Relaxed structures: Pm-3m Sc3InN(100) on Ibam Ba2ZnAs2(110)

7 cells of Sc3InN(100) on 3 of Ba2ZnAs2(110), with [011] along [001]; the film is strained by +3.9% and +2.7% in the plane and −2.0% along its normal. The learned potential PET-MAD placed the film on the substrate, for up to three pairs of terminations. DFT then relaxed up to 6 Å on each side of the interface, with the rest of the substrate held and the rest of the film rigid, and the same atoms of each slab alone.

The interface (48 As, 48 Ba, 21 In, 21 N, 63 Sc and 24 Zn atoms), relaxed in r2SCAN+rVV10:
225
Lattice="6.543 0 0 -3.2715 22.6438 0 0 0 50.4" pbc="T T F"
Ba -0.005 1.226 7.087
Ba 3.267 8.774 7.087
Ba -0.005 16.322 7.087
As 3.27 1.229 7.757
As -0.002 8.777 7.757
As 3.27 16.325 7.757
Ba 3.269 4.401 8.627
Ba -0.002 11.948 8.627
Ba 3.269 19.496 8.627
As -0.004 3.68 9.062
As 3.268 11.228 9.062
As -0.004 18.776 9.062
Zn 1.689 1.819 9.677
Zn 4.849 1.82 9.681
Zn 1.578 9.368 9.681
Zn 4.96 9.367 9.677
Zn -1.694 16.916 9.681
Zn 1.689 16.915 9.677
As 3.271 7.455 10.142
As -0.001 15.003 10.142
As 3.271 22.551 10.142
Ba -0.003 6.683 10.513
Ba 3.269 14.231 10.513
Ba -0.003 21.779 10.513
As 3.269 2.52 11.529
As -0.002 10.068 11.529
As 3.269 17.616 11.529
Ba 0 2.568 12.328
Ba 3.271 10.116 12.328
Ba 0 17.664 12.328
Ba 3.272 5.565 13.016
Ba 0 13.113 13.016
Ba 3.272 20.661 13.016
As 0 5.617 13.842
As 3.272 13.165 13.842
As 0 20.713 13.842
Ba 3.272 1.344 14.719
Ba 0 8.892 14.719
Ba 3.272 16.44 14.719
As 0 0.643 15.16
As 3.272 8.191 15.16
As 0 15.738 15.16
Zn 1.636 6.272 15.734
Zn 4.907 6.272 15.734
Zn -1.636 13.82 15.734
Zn 1.636 13.82 15.734
Zn -1.636 21.368 15.734
Zn 1.636 21.368 15.734
As 3.272 4.354 16.308
As 0 11.902 16.308
As 3.272 19.45 16.308
Ba 0 3.653 16.749
Ba 3.271 11.201 16.749
Ba 0 18.749 16.749
As 0 6.928 17.626
As 3.272 14.476 17.626
As 0 22.023 17.626
Ba 3.272 6.98 18.452
Ba 0 14.528 18.452
Ba 3.272 22.076 18.452
Ba 3.272 2.429 19.14
Ba 0 9.977 19.14
Ba 3.272 17.525 19.14
As 0 2.481 19.966
As 3.272 10.029 19.966
As 0 17.577 19.966
Ba 0 5.755 20.844
Ba 3.272 13.303 20.844
Ba 0 20.851 20.844
As 3.272 5.054 21.284
As 0 12.602 21.284
As 3.272 20.15 21.284
Zn 1.636 3.136 21.858
Zn 4.907 3.136 21.858
Zn 1.636 10.684 21.858
Zn 4.907 10.684 21.858
Zn -1.636 18.232 21.858
Zn 1.636 18.232 21.858
As 3.272 1.218 22.432
As 0 8.766 22.432
As 3.271 16.314 22.432
Ba 0 0.517 22.873
Ba 3.272 8.065 22.873
Ba 0 15.613 22.873
As 0 3.792 23.75
As 3.272 11.339 23.75
As 0 18.887 23.75
Ba 3.272 3.844 24.577
Ba 0 11.392 24.577
Ba 3.271 18.939 24.577
Ba 0 6.84 25.264
Ba 3.272 14.388 25.264
Ba 0 21.936 25.264
As 3.31 21.821 26.049
Ba 3.246 9.828 26.532
As 3.169 6.652 26.672
As 0.151 14.223 26.656
Ba -0.043 2.431 26.83
Ba -0.069 17.811 26.959
As 3.231 1.83 27.109
As -0.001 9.861 27.242
As 3.21 17.039 27.359
Zn -1.518 12.248 27.657
Zn 5.278 5.476 27.927
Zn 1.745 22.392 27.91
Zn -1.606 22.477 27.932
Zn 1.045 7.726 28.146
Zn 1.749 15.269 28.219
As 0.045 20.703 28.766
Ba 3.295 19.872 29.218
Ba 1.754 5.014 29.438
Ba 1.562 11.809 29.435
Ba -1.678 14.993 29.529
Ba 4.85 8.392 29.599
As 0.134 0.8 29.672
Ba 3.498 1.232 30.068
As 1.629 8.42 30.749
As -1.65 11.742 30.747
As 1.608 14.951 30.734
As 4.882 5.16 30.773
Sc 0 19.882 32.215
Sc 0.022 0.3 32.326
Sc -0.006 3.543 32.385
Sc -0.021 6.796 32.417
Sc 3.25 6.849 32.435
Sc -0.001 10.075 32.408
Sc 3.265 10.097 32.426
Sc -0.018 13.322 32.437
Sc 3.247 13.321 32.439
Sc -0.01 16.596 32.426
Sc 3.225 16.578 32.442
N 1.612 5.152 32.537
N 4.897 8.45 32.535
N 1.618 11.71 32.528
N -1.661 15.021 32.51
N 1.63 18.264 32.53
N 4.846 1.931 32.624
Sc 3.315 3.667 32.602
N -1.629 21.375 32.582
Sc 3.27 19.751 32.687
Sc 3.284 0.371 32.866
In 1.593 1.997 34.735
Sc 4.997 2.019 34.733
Sc 1.59 5.244 34.69
In 4.905 5.227 34.733
In 1.629 8.46 34.708
Sc 4.901 8.466 34.677
In -1.648 11.71 34.71
Sc 1.622 11.687 34.681
Sc -1.642 14.941 34.673
In 1.621 14.959 34.69
In -1.627 18.166 34.694
Sc 1.567 18.176 34.696
Sc -1.649 21.359 34.736
In 1.637 21.376 34.741
Sc -0.01 0.378 36.893
Sc 3.261 0.376 36.891
N 4.896 1.994 36.892
Sc -0.01 3.611 36.891
Sc 3.262 3.613 36.893
N 1.625 5.229 36.892
Sc -0.01 6.848 36.893
Sc 3.261 6.846 36.891
N 4.896 8.464 36.892
Sc -0.01 10.08 36.891
Sc 3.262 10.083 36.893
N 1.625 11.699 36.892
Sc -0.01 13.317 36.893
Sc 3.261 13.315 36.891
N -1.647 14.933 36.892
Sc -0.01 16.55 36.891
Sc 3.262 16.552 36.893
N 1.625 18.168 36.892
Sc -0.01 19.787 36.893
Sc 3.261 19.785 36.891
N -1.647 21.403 36.892
In 1.627 1.995 39.021
In 4.899 5.23 39.021
In 1.627 8.465 39.021
In -1.644 11.7 39.021
In 1.628 14.934 39.021
In -1.644 18.169 39.021
In 1.627 21.404 39.021
Sc 4.898 1.995 39.061
Sc 1.626 5.23 39.061
Sc 4.898 8.465 39.061
Sc 1.626 11.7 39.061
Sc -1.645 14.935 39.061
Sc 1.626 18.169 39.061
Sc -1.645 21.404 39.061
Sc -0.008 0.377 41.228
Sc 3.26 0.375 41.229
N 4.895 1.99 41.232
Sc -0.011 3.609 41.229
Sc 3.264 3.611 41.228
N 1.624 5.225 41.232
Sc -0.008 6.846 41.228
Sc 3.26 6.844 41.229
N 4.895 8.46 41.232
Sc -0.011 10.079 41.229
Sc 3.264 10.081 41.228
N 1.624 11.695 41.232
Sc -0.008 13.316 41.228
Sc 3.26 13.314 41.229
N -1.648 14.929 41.232
Sc -0.011 16.549 41.229
Sc 3.264 16.551 41.228
N 1.624 18.164 41.232
Sc -0.008 19.786 41.228
Sc 3.26 19.784 41.229
N -1.648 21.399 41.232
In 1.625 1.995 43.235
In 4.896 5.229 43.235
In 1.625 8.464 43.235
In -1.647 11.699 43.235
In 1.625 14.934 43.235
In -1.647 18.169 43.235
In 1.625 21.404 43.235
Sc 4.896 1.994 43.345
Sc 1.625 5.228 43.345
Sc 4.896 8.463 43.345
Sc 1.625 11.698 43.345
Sc -1.647 14.933 43.345
Sc 1.625 18.168 43.345
Sc -1.647 21.403 43.345

The strained slab of Pm-3m Sc3InN(100) alone (21 In, 21 N and 63 Sc atoms), relaxed in r2SCAN+rVV10:
105
Lattice="6.543 0 0 -3.2715 22.6438 0 0 0 24" pbc="T T F"
Sc 0.002 0.388 6.542
Sc 3.274 0.387 6.543
Sc 0.003 3.622 6.543
Sc 3.274 3.622 6.542
Sc 0.004 6.856 6.543
Sc 3.276 6.857 6.543
Sc 0.001 10.09 6.542
Sc 3.272 10.093 6.542
Sc 0.001 13.328 6.543
Sc 3.273 13.326 6.543
Sc 0.002 16.561 6.543
Sc 3.273 16.563 6.542
Sc 0.002 19.797 6.543
Sc 3.275 19.796 6.542
N 4.911 2.003 6.607
N 1.639 5.238 6.607
N 4.912 8.473 6.607
N 1.641 11.708 6.607
N -1.631 14.942 6.607
N 1.64 18.177 6.607
N -1.632 21.412 6.607
In 1.639 2.004 8.75
Sc 4.909 2.005 8.77
Sc 1.639 5.24 8.77
In 4.911 5.239 8.751
In 1.639 8.474 8.751
Sc 4.91 8.475 8.77
In -1.633 11.709 8.751
Sc 1.637 11.71 8.77
Sc -1.634 14.945 8.77
In 1.639 14.944 8.751
In -1.633 18.178 8.751
Sc 1.638 18.18 8.77
Sc -1.632 21.414 8.77
In 1.639 21.413 8.751
Sc 0.004 0.389 10.96
Sc 3.275 0.387 10.958
N 4.91 2.005 10.959
Sc 0.004 3.622 10.958
Sc 3.275 3.624 10.96
N 1.638 5.24 10.959
Sc 0.004 6.859 10.96
Sc 3.275 6.857 10.958
N 4.91 8.475 10.959
Sc 0.003 10.091 10.958
Sc 3.275 10.094 10.96
N 1.638 11.71 10.959
Sc 0.004 13.328 10.96
Sc 3.275 13.326 10.958
N -1.633 14.944 10.959
Sc 0.004 16.561 10.958
Sc 3.275 16.563 10.96
N 1.638 18.179 10.959
Sc 0.004 19.798 10.96
Sc 3.275 19.796 10.958
N -1.633 21.414 10.959
In 1.641 2.006 13.088
Sc 4.911 2.006 13.128
Sc 1.64 5.241 13.128
In 4.913 5.241 13.088
In 1.641 8.476 13.088
Sc 4.911 8.476 13.128
In -1.63 11.711 13.088
Sc 1.64 11.711 13.128
Sc -1.632 14.946 13.128
In 1.641 14.945 13.088
In -1.63 18.18 13.088
Sc 1.64 18.18 13.128
Sc -1.632 21.415 13.128
In 1.641 21.415 13.088
Sc 0.006 0.388 15.295
Sc 3.274 0.386 15.296
N 4.909 2.001 15.299
Sc 0.003 3.62 15.296
Sc 3.277 3.623 15.295
N 1.637 5.236 15.299
Sc 0.006 6.857 15.295
Sc 3.274 6.855 15.296
N 4.909 8.471 15.299
Sc 0.003 10.09 15.296
Sc 3.277 10.092 15.295
N 1.637 11.706 15.299
Sc 0.006 13.327 15.295
Sc 3.274 13.325 15.296
N -1.634 14.94 15.299
Sc 0.003 16.56 15.296
Sc 3.277 16.562 15.295
N 1.637 18.175 15.299
Sc 0.006 19.797 15.295
Sc 3.274 19.794 15.296
N -1.634 21.41 15.299
In 1.638 2.006 17.302
In 4.91 5.24 17.302
In 1.638 8.475 17.302
In -1.633 11.71 17.302
In 1.638 14.945 17.302
In -1.633 18.18 17.302
In 1.638 21.415 17.302
Sc 4.91 2.005 17.412
Sc 1.638 5.239 17.412
Sc 4.91 8.474 17.412
Sc 1.638 11.709 17.412
Sc -1.633 14.944 17.412
Sc 1.638 18.179 17.412
Sc -1.633 21.414 17.412

The interface (48 As, 48 Ba, 21 In, 21 N, 63 Sc and 24 Zn atoms), relaxed in r2SCAN+rVV10:
225
Lattice="6.543 0 0 -3.2715 22.6438 0 0 0 50.4" pbc="T T F"
Ba -0.005 1.226 6.871
Ba 3.267 8.774 6.871
Ba -0.005 16.322 6.871
As 3.27 1.229 7.54
As -0.002 8.777 7.54
As 3.27 16.325 7.54
Ba 3.269 4.401 8.411
Ba -0.002 11.948 8.411
Ba 3.269 19.496 8.411
As -0.004 3.68 8.845
As 3.268 11.228 8.845
As -0.004 18.776 8.845
Zn 1.689 1.819 9.461
Zn 4.849 1.82 9.465
Zn 1.578 9.368 9.465
Zn 4.96 9.367 9.461
Zn -1.694 16.916 9.465
Zn 1.689 16.915 9.461
As 3.271 7.455 9.926
As -0.001 15.003 9.926
As 3.271 22.551 9.926
Ba -0.003 6.683 10.297
Ba 3.269 14.231 10.297
Ba -0.003 21.779 10.297
As 3.269 2.52 11.313
As -0.002 10.068 11.313
As 3.269 17.616 11.313
Ba 0 2.568 12.112
Ba 3.271 10.116 12.112
Ba 0 17.664 12.112
Ba 3.272 5.565 12.799
Ba 0 13.113 12.799
Ba 3.272 20.661 12.799
As 0 5.617 13.626
As 3.272 13.165 13.626
As 0 20.713 13.626
Ba 3.272 1.344 14.503
Ba 0 8.892 14.503
Ba 3.272 16.44 14.503
As 0 0.643 14.944
As 3.272 8.191 14.944
As 0 15.738 14.944
Zn 1.636 6.272 15.518
Zn 4.907 6.272 15.518
Zn -1.636 13.82 15.518
Zn 1.636 13.82 15.518
Zn -1.636 21.368 15.518
Zn 1.636 21.368 15.518
As 3.272 4.354 16.092
As 0 11.902 16.092
As 3.272 19.45 16.092
Ba 0 3.653 16.533
Ba 3.271 11.201 16.533
Ba 0 18.749 16.533
As 0 6.928 17.41
As 3.272 14.476 17.41
As 0 22.023 17.41
Ba 3.272 6.98 18.236
Ba 0 14.528 18.236
Ba 3.272 22.076 18.236
Ba 3.272 2.429 18.924
Ba 0 9.977 18.924
Ba 3.272 17.525 18.924
As 0 2.481 19.75
As 3.272 10.029 19.75
As 0 17.577 19.75
Ba 0 5.755 20.627
Ba 3.272 13.303 20.627
Ba 0 20.851 20.627
As 3.272 5.054 21.068
As 0 12.602 21.068
As 3.272 20.15 21.068
Zn 1.636 3.136 21.642
Zn 4.907 3.136 21.642
Zn 1.636 10.684 21.642
Zn 4.907 10.684 21.642
Zn -1.636 18.232 21.642
Zn 1.636 18.232 21.642
As 3.272 1.218 22.216
As 0 8.766 22.216
As 3.271 16.314 22.216
Ba 0 0.517 22.657
Ba 3.272 8.065 22.657
Ba 0 15.613 22.657
As 0 3.792 23.534
As 3.272 11.339 23.534
As 0 18.887 23.534
Ba 3.272 3.844 24.36
Ba 0 11.392 24.36
Ba 3.271 18.939 24.36
Ba 0 6.84 25.048
Ba 3.272 14.388 25.048
Ba 0 21.936 25.048
As 0.12 14.446 25.828
As 3.046 6.871 25.863
As -3.107 21.981 25.885
Ba 0.044 2.699 26.854
Ba 3.166 10.188 26.856
Ba 0.119 17.755 26.935
As 3.398 1.951 27.111
As -0.206 9.465 27.111
As 3.432 17.029 27.175
Zn 4.625 7.367 27.637
Zn 1.83 22.57 27.625
Zn -1.435 14.938 27.673
Zn 1.681 15.031 27.72
Zn 1.753 0.024 27.769
Zn 1.447 7.537 27.769
As 3.393 13.182 28.267
As -0.29 5.658 28.373
As 0.24 20.8 28.393
Ba 0.209 12.421 29.027
Ba 3.534 20.087 29.047
Ba 2.853 4.93 29.066
As 0.3 0.751 29.756
As 2.899 8.183 29.752
As 0.181 15.613 29.767
Ba 3.583 0.872 30.111
Ba -0.399 8.416 30.104
Ba 3.436 15.816 30.111
Sc 1.955 7.978 32.549
Sc 1.226 1.476 32.552
Sc 1.299 14.509 32.623
In 1.642 4.756 32.727
Sc 4.909 4.777 32.725
In 1.472 11.249 32.689
Sc 4.788 11.257 32.731
Sc -1.568 17.752 32.74
Sc 1.608 20.936 32.714
In 1.615 17.737 32.808
In -1.685 20.931 32.773
In -1.73 14.454 32.948
In 4.848 1.56 33.042
In 4.875 7.982 33.071
N 1.54 1.533 34.839
Sc 3.165 3.142 34.826
Sc 0.045 6.383 34.815
N 1.633 7.998 34.837
Sc 0 9.621 34.814
Sc 3.115 12.858 34.808
N 1.525 14.476 34.833
Sc 3.176 16.099 34.805
Sc -0.126 22.559 34.8
Sc -0.043 3.166 34.873
N 4.878 4.765 34.856
Sc 3.248 6.362 34.891
Sc 3.209 9.63 34.871
N 4.817 11.244 34.854
Sc -0.113 12.855 34.869
Sc -0.072 16.096 34.892
N -1.682 17.723 34.862
Sc -0.014 19.326 34.857
Sc 3.256 19.343 34.856
N 1.578 20.943 34.852
Sc 3.195 22.557 34.897
Sc 1.572 1.532 37.037
Sc 4.865 4.766 37.039
Sc 1.591 8.006 37.036
Sc 4.833 11.239 37.036
Sc 1.567 14.476 37.035
Sc -1.698 17.709 37.044
Sc 1.568 20.951 37.042
In 4.83 1.538 37.07
In 1.591 4.768 37.072
In 4.876 8.005 37.066
In 1.56 11.243 37.06
In -1.724 14.473 37.062
In 1.59 17.713 37.062
In -1.688 20.942 37.067
N 1.575 1.536 39.233
Sc -0.059 3.154 39.233
Sc 3.212 3.152 39.232
N 4.847 4.77 39.233
Sc -0.06 6.387 39.232
Sc 3.212 6.389 39.233
N 1.575 8.005 39.233
Sc -0.059 9.624 39.233
Sc 3.212 9.622 39.232
N 4.847 11.24 39.233
Sc -0.06 12.857 39.232
Sc 3.212 12.859 39.233
N 1.575 14.475 39.233
Sc -0.059 16.094 39.233
Sc 3.212 16.091 39.232
N -1.696 17.71 39.233
Sc -0.06 19.326 39.232
Sc 3.212 19.328 39.233
N 1.575 20.944 39.233
Sc -0.059 22.563 39.233
Sc 3.212 22.561 39.232
Sc 1.574 1.534 41.4
In 4.848 1.537 41.435
In 1.577 4.772 41.435
Sc 4.846 4.769 41.4
Sc 1.574 8.004 41.4
In 4.848 8.007 41.435
In 1.577 11.242 41.435
Sc 4.846 11.239 41.4
In -1.694 14.476 41.435
Sc 1.574 14.474 41.4
Sc -1.697 17.709 41.4
In 1.577 17.711 41.435
In -1.694 20.946 41.435
Sc 1.574 20.943 41.4
N 1.576 1.534 43.547
N 4.848 4.769 43.547
N 1.576 8.004 43.547
N 4.848 11.238 43.547
N 1.576 14.473 43.547
N -1.695 17.708 43.547
N 1.576 20.943 43.547
Sc -0.062 3.148 43.603
Sc 3.207 3.145 43.601
Sc -0.064 6.38 43.601
Sc 3.21 6.383 43.603
Sc -0.062 9.618 43.603
Sc 3.207 9.614 43.601
Sc -0.064 12.849 43.601
Sc 3.21 12.853 43.603
Sc -0.062 16.088 43.603
Sc 3.207 16.084 43.601
Sc -0.064 19.319 43.601
Sc 3.21 19.323 43.603
Sc -0.062 22.558 43.603
Sc 3.207 22.554 43.601

The strained slab of Pm-3m Sc3InN(100) alone (21 In, 21 N and 63 Sc atoms), relaxed in r2SCAN+rVV10:
105
Lattice="6.543 0 0 -3.2715 22.6438 0 0 0 24" pbc="T T F"
Sc 1.592 1.541 6.52
Sc 4.864 4.776 6.52
Sc 1.592 8.011 6.52
Sc 4.864 11.245 6.52
Sc 1.592 14.481 6.52
Sc -1.679 17.716 6.52
Sc 1.592 20.95 6.52
In 4.864 1.541 6.638
In 1.592 4.776 6.637
In 4.864 8.011 6.638
In 1.592 11.246 6.637
In -1.679 14.481 6.638
In 1.592 17.715 6.638
In -1.679 20.95 6.638
Sc -0.043 3.159 8.639
Sc 3.228 3.159 8.639
Sc -0.044 6.394 8.64
Sc 3.228 6.393 8.639
Sc -0.043 9.628 8.64
Sc 3.228 9.629 8.64
Sc -0.044 12.863 8.639
Sc 3.228 12.863 8.639
Sc -0.043 16.098 8.64
Sc 3.228 16.098 8.639
Sc -0.044 19.333 8.64
Sc 3.228 19.333 8.64
Sc -0.043 22.568 8.64
Sc 3.228 22.567 8.64
N 1.592 1.542 8.65
N 4.864 4.776 8.65
N 1.592 8.011 8.65
N 4.864 11.246 8.65
N 1.592 14.481 8.65
N -1.679 17.716 8.65
N 1.592 20.951 8.65
Sc 1.592 1.542 10.844
Sc 4.864 4.776 10.844
Sc 1.592 8.011 10.844
Sc 4.864 11.246 10.844
Sc 1.592 14.481 10.844
Sc -1.679 17.716 10.844
Sc 1.592 20.951 10.844
In 4.864 1.541 10.868
In 1.592 4.776 10.868
In 4.864 8.011 10.868
In 1.592 11.246 10.868
In -1.679 14.481 10.868
In 1.592 17.715 10.868
In -1.679 20.95 10.868
N 1.591 1.541 13.041
Sc -0.043 3.16 13.042
Sc 3.228 3.158 13.041
N 4.863 4.776 13.041
Sc -0.043 6.393 13.041
Sc 3.228 6.395 13.042
N 1.592 8.011 13.041
Sc -0.043 9.63 13.042
Sc 3.228 9.627 13.041
N 4.863 11.246 13.041
Sc -0.043 12.862 13.041
Sc 3.228 12.865 13.042
N 1.591 14.481 13.041
Sc -0.043 16.099 13.042
Sc 3.228 16.097 13.041
N -1.68 17.715 13.041
Sc -0.043 19.332 13.041
Sc 3.228 19.334 13.042
N 1.592 20.95 13.041
Sc -0.043 22.569 13.042
Sc 3.228 22.567 13.041
Sc 1.59 1.54 15.209
In 4.865 1.543 15.243
In 1.593 4.778 15.243
Sc 4.862 4.775 15.209
Sc 1.59 8.01 15.209
In 4.865 8.012 15.243
In 1.593 11.247 15.243
Sc 4.862 11.245 15.209
In -1.678 14.482 15.243
Sc 1.59 14.479 15.209
Sc -1.681 17.714 15.209
In 1.593 17.717 15.243
Sc 1.59 20.949 15.209
In -1.678 20.952 15.243
N 1.592 1.54 17.356
Sc -0.045 3.154 17.412
Sc 3.224 3.151 17.41
N 4.864 4.774 17.356
Sc -0.048 6.385 17.41
Sc 3.226 6.389 17.412
N 1.592 8.009 17.356
Sc -0.045 9.624 17.412
Sc 3.224 9.62 17.41
N 4.864 11.244 17.356
Sc -0.048 12.855 17.41
Sc 3.226 12.859 17.412
N 1.592 14.479 17.356
Sc -0.045 16.094 17.412
Sc 3.224 16.09 17.41
N -1.679 17.714 17.356
Sc -0.048 19.325 17.41
Sc 3.226 19.328 17.412
N 1.592 20.949 17.356
Sc -0.045 22.563 17.412
Sc 3.224 22.559 17.41
